Relaxed surfaces of VMg13Ni4O18 (C2)

Miller indices refer to the conventional cell with roughly a = 12.6 Å, b = 12.6 Å, c = 8.4 Å, beta = 89.9°. A slab's termination, or an adsorbate's site, needn't be the most stable one. Unless it was free, the lattice is the bulk crystal's, which may come from another functional.

A (001) slab with H2O added as an adsorbate (2 H, 52 Mg, 16 Ni, 73 O and 4 V atoms), relaxed in r2SCAN+U with the first 54 atoms held:
147
Lattice="8.9232 0 0 -0.0054 8.9232 0 0 0 29.3088" pbc="T T F"
O 0.772 0.704 6.045
O 6.651 0.706 6.009
V 8.172 2.227 6.002
O 6.65 3.747 6.014
O 0.769 3.751 6.046
O 0.735 6.688 6.022
O 3.705 6.688 6.018
O 3.713 0.738 6.053
Mg 2.231 2.226 6.095
Mg 5.194 2.227 6.088
O 3.711 3.716 6.053
Mg 2.227 5.212 6.089
Mg 5.188 5.208 6.098
Mg 8.168 5.209 6.098
O 6.68 6.688 6.055
Mg 2.226 8.165 6.091
Mg 5.186 8.169 6.097
Mg 8.168 8.168 6.097
Ni 6.68 0.745 8.124
O 8.178 2.227 8.13
Ni 6.677 3.71 8.134
Ni 0.742 6.688 8.141
Ni 3.698 6.688 8.148
Mg 0.732 0.731 8.158
Mg 3.716 0.731 8.169
O 2.222 2.226 8.169
O 5.191 2.227 8.155
Mg 0.73 3.724 8.156
Mg 3.713 3.72 8.167
O 2.224 5.198 8.161
O 5.191 5.202 8.166
O 8.169 5.198 8.159
Mg 6.679 6.69 8.159
O 2.222 8.18 8.162
O 5.188 8.175 8.164
O 8.169 8.178 8.156
O 0.732 0.738 10.244
O 6.687 0.737 10.212
Ni 5.203 2.23 10.249
Ni 8.165 2.232 10.228
O 0.734 3.717 10.24
O 6.682 3.72 10.243
Ni 2.22 5.21 10.249
Mg 5.186 5.197 10.24
Mg 8.175 5.195 10.238
O 0.725 6.686 10.248
O 3.712 6.687 10.249
O 6.682 6.691 10.247
Mg 5.187 8.184 10.242
Mg 8.175 8.181 10.238
O 3.713 0.739 10.255
Mg 2.221 2.227 10.251
O 3.708 3.714 10.251
Ni 2.218 8.164 10.253
Mg 0.743 0.733 12.337
Mg 3.708 0.736 12.346
O 2.219 2.224 12.35
O 8.206 2.263 12.306
Mg 0.74 3.722 12.337
Mg 3.701 3.718 12.345
Mg 6.677 3.714 12.334
O 5.188 5.2 12.343
O 8.168 5.197 12.346
Mg 0.741 6.681 12.34
Mg 3.694 6.682 12.336
Mg 6.678 6.684 12.349
O 8.195 8.15 12.35
O 5.167 8.152 12.349
V 6.696 0.753 12.364
O 5.172 2.253 12.367
O 2.219 5.202 12.361
O 2.219 8.168 12.36
V 8.148 2.205 14.445
O 6.647 3.729 14.442
O 0.73 6.679 14.448
O 3.697 6.68 14.447
O 0.752 0.702 14.458
O 3.704 0.732 14.462
O 6.639 0.695 14.503
Mg 2.216 2.221 14.459
Mg 5.187 2.223 14.475
O 0.748 3.73 14.46
O 3.7 3.712 14.465
Mg 2.217 5.204 14.471
Mg 5.182 5.199 14.462
Mg 8.164 5.194 14.462
O 6.675 6.681 14.458
Mg 2.216 8.158 14.467
Mg 5.176 8.16 14.471
Mg 8.164 8.159 14.471
Mg 0.72 0.723 16.571
Mg 3.708 0.724 16.57
Ni 6.669 0.735 16.584
O 2.209 2.217 16.56
O 5.18 2.22 16.564
O 8.164 2.214 16.601
Mg 0.717 3.71 16.567
Mg 3.704 3.714 16.567
Ni 6.671 3.698 16.559
O 2.21 5.185 16.558
O 5.187 5.192 16.557
O 8.161 5.188 16.554
Ni 0.733 6.679 16.554
Ni 3.688 6.679 16.557
Mg 6.673 6.681 16.556
O 2.21 8.175 16.559
O 5.179 8.164 16.567
O 8.161 8.169 16.565
O 3.7 0.729 18.645
Mg 2.217 2.221 18.647
O 0.721 3.704 18.649
O 3.696 3.713 18.639
Mg 5.179 5.188 18.638
Mg 8.169 5.187 18.639
O 0.72 6.678 18.645
O 3.699 6.674 18.643
O 6.676 6.68 18.639
O 0.72 0.733 18.652
O 6.672 0.723 18.677
Ni 5.193 2.221 18.673
Ni 8.152 2.217 18.69
O 6.682 3.708 18.657
Ni 2.212 5.201 18.659
Ni 2.213 8.155 18.663
Mg 5.176 8.173 18.653
Mg 8.161 8.174 18.656
Mg 0.762 0.719 20.692
Mg 3.71 0.731 20.712
Mg 0.743 3.721 20.712
Mg 3.697 3.711 20.707
Mg 6.662 3.718 20.717
Mg 0.737 6.671 20.715
Mg 3.691 6.673 20.716
Mg 6.671 6.674 20.71
O 5.144 8.122 20.747
O 2.217 2.217 20.751
O 5.154 2.261 20.77
O 2.214 5.195 20.79
O 5.185 5.192 20.751
O 8.163 5.191 20.756
O 8.209 8.132 20.779
O 2.216 8.162 20.785
V 6.669 0.725 20.857
O 8.213 2.26 20.868
H 7.777 1.676 22.602
O 7.145 1.056 23.038
H 7.677 0.291 23.282

A (001) slab (52 Mg, 16 Ni, 72 O and 4 V atoms), relaxed in r2SCAN+U with the first 54 atoms held:
144
Lattice="8.9232 0 0 -0.0054 8.9232 0 0 0 29.3088" pbc="T T F"
O 0.772 0.704 6.045
O 6.651 0.706 6.009
V 8.172 2.227 6.002
O 6.65 3.747 6.014
O 0.769 3.751 6.046
O 0.735 6.688 6.022
O 3.705 6.688 6.018
O 3.713 0.738 6.053
Mg 2.231 2.226 6.095
Mg 5.194 2.227 6.088
O 3.711 3.716 6.053
Mg 2.227 5.212 6.089
Mg 5.188 5.208 6.098
Mg 8.168 5.209 6.098
O 6.68 6.688 6.055
Mg 2.226 8.165 6.091
Mg 5.186 8.169 6.097
Mg 8.168 8.168 6.097
Ni 6.68 0.745 8.124
O 8.178 2.227 8.13
Ni 6.677 3.71 8.134
Ni 0.742 6.688 8.141
Ni 3.698 6.688 8.148
Mg 0.732 0.731 8.158
Mg 3.716 0.731 8.169
O 2.222 2.226 8.169
O 5.191 2.227 8.155
Mg 0.73 3.724 8.156
Mg 3.713 3.72 8.167
O 2.224 5.198 8.161
O 5.191 5.202 8.166
O 8.169 5.198 8.159
Mg 6.679 6.69 8.159
O 2.222 8.18 8.162
O 5.188 8.175 8.164
O 8.169 8.178 8.156
O 0.732 0.738 10.244
O 6.687 0.737 10.212
Ni 5.203 2.23 10.249
Ni 8.165 2.232 10.228
O 0.734 3.717 10.24
O 6.682 3.72 10.243
Ni 2.22 5.21 10.249
Mg 5.186 5.197 10.24
Mg 8.175 5.195 10.238
O 0.725 6.686 10.248
O 3.712 6.687 10.249
O 6.682 6.691 10.247
Mg 5.187 8.184 10.242
Mg 8.175 8.181 10.238
O 3.713 0.739 10.255
Mg 2.221 2.227 10.251
O 3.708 3.714 10.251
Ni 2.218 8.164 10.253
Mg 0.743 0.733 12.337
Mg 3.708 0.736 12.346
O 2.219 2.224 12.35
O 8.206 2.264 12.306
Mg 0.74 3.722 12.337
Mg 3.701 3.718 12.345
Mg 6.677 3.714 12.334
O 5.188 5.2 12.343
O 8.168 5.197 12.346
Mg 0.741 6.681 12.34
Mg 3.694 6.682 12.336
Mg 6.678 6.684 12.349
O 8.195 8.15 12.35
O 5.167 8.152 12.349
V 6.696 0.753 12.364
O 5.171 2.253 12.367
O 2.219 5.202 12.361
O 2.219 8.168 12.36
V 8.148 2.206 14.444
O 6.647 3.729 14.441
O 0.73 6.678 14.448
O 3.696 6.68 14.447
O 0.752 0.702 14.458
O 3.704 0.731 14.462
O 6.638 0.695 14.503
Mg 2.216 2.22 14.459
Mg 5.186 2.223 14.475
O 0.748 3.73 14.46
O 3.7 3.711 14.465
Mg 2.217 5.204 14.472
Mg 5.181 5.199 14.463
Mg 8.163 5.194 14.462
O 6.674 6.681 14.459
Mg 2.216 8.158 14.468
Mg 5.175 8.16 14.471
Mg 8.164 8.159 14.471
Mg 0.721 0.723 16.571
Mg 3.707 0.723 16.571
Ni 6.67 0.735 16.58
O 2.21 2.217 16.56
O 5.18 2.218 16.566
O 8.163 2.214 16.597
Mg 0.718 3.711 16.567
Mg 3.704 3.713 16.568
Ni 6.67 3.698 16.559
O 2.212 5.186 16.559
O 5.185 5.192 16.558
O 8.16 5.188 16.554
Ni 0.734 6.679 16.554
Ni 3.688 6.679 16.559
Mg 6.671 6.68 16.557
O 2.211 8.174 16.56
O 5.179 8.165 16.569
O 8.159 8.169 16.564
O 3.703 0.73 18.649
Mg 2.213 2.219 18.65
O 0.726 3.709 18.644
O 3.698 3.709 18.643
Mg 5.178 5.187 18.641
Mg 8.167 5.186 18.639
O 0.719 6.676 18.646
O 3.7 6.675 18.648
O 6.672 6.68 18.64
O 0.723 0.728 18.652
O 6.673 0.724 18.678
Ni 5.191 2.223 18.675
Ni 8.156 2.221 18.684
O 6.673 3.71 18.653
Ni 2.21 5.201 18.661
Ni 2.209 8.156 18.667
Mg 5.174 8.169 18.654
Mg 8.166 8.17 18.652
Mg 0.736 0.729 20.71
Mg 3.694 0.73 20.71
Mg 0.731 3.712 20.711
Mg 3.692 3.711 20.71
Mg 6.673 3.708 20.719
Mg 0.732 6.672 20.718
Mg 3.686 6.672 20.72
Mg 6.672 6.669 20.713
V 6.677 0.73 20.806
O 2.214 2.218 20.753
O 5.154 2.251 20.794
O 8.194 2.251 20.799
O 2.211 5.193 20.792
O 5.184 5.189 20.756
O 8.161 5.19 20.755
O 5.146 8.13 20.763
O 8.194 8.132 20.763
O 2.209 8.163 20.788
